Relaxed crystal structures

Th2AlH4 (I4/mcm), relaxed in r2SCAN+rVV10:
{"group": "I4/mcm", "cell": {"a": 7.621, "c": 6.485}, "sites": [["Th", "8h", 0.1647, 0.6647, 0], ["Al", "4a", 0, 0, 0.25], ["H", "16l", 0.1291, 0.6291, 0.3501]]}

ThAl (Cmcm), relaxed in r2SCAN+rVV10:
{"group": "Cmcm", "cell": {"a": 4.441, "b": 11.468, "c": 4.198}, "sites": [["Th", "4c", 0, 0.1452, 0.25], ["Al", "4c", 0, 0.4306, 0.25]]}

ThAl3 (P63/mmc), relaxed in r2SCAN+rVV10:
{"group": "P6_3/mmc", "cell": {"a": 6.522, "c": 4.572}, "sites": [["Th", "2c", "1/3", "2/3", 0.25], ["Al", "6h", 0.8602, 0.7204, 0.25]]}

ThAlH2 (Cmcm), relaxed in r2SCAN+rVV10:
{"group": "Cmcm", "cell": {"a": 4.298, "b": 11.814, "c": 4.243}, "sites": [["Th", "4c", 0, 0.1501, 0.25], ["Al", "4c", 0, 0.4351, 0.25], ["H", "4c", 0, 0.7534, 0.25], ["H", "4c", 0, 0.9472, 0.25]]}

Th2AlH5 (I4/mcm), relaxed in r2SCAN+rVV10:
{"group": "I4/mcm", "cell": {"a": 7.422, "c": 6.918}, "sites": [["Th", "8h", 0.1694, 0.6694, 0], ["Al", "4a", 0, 0, 0.25], ["H", "16l", 0.1269, 0.6269, 0.3468], ["H", "4c", 0, 0, 0]]}

Th2Al (I4/mcm), relaxed in r2SCAN+rVV10:
{"group": "I4/mcm", "cell": {"a": 7.739, "c": 5.58}, "sites": [["Th", "8h", 0.1584, 0.6584, 0], ["Al", "4a", 0, 0, 0.25]]}
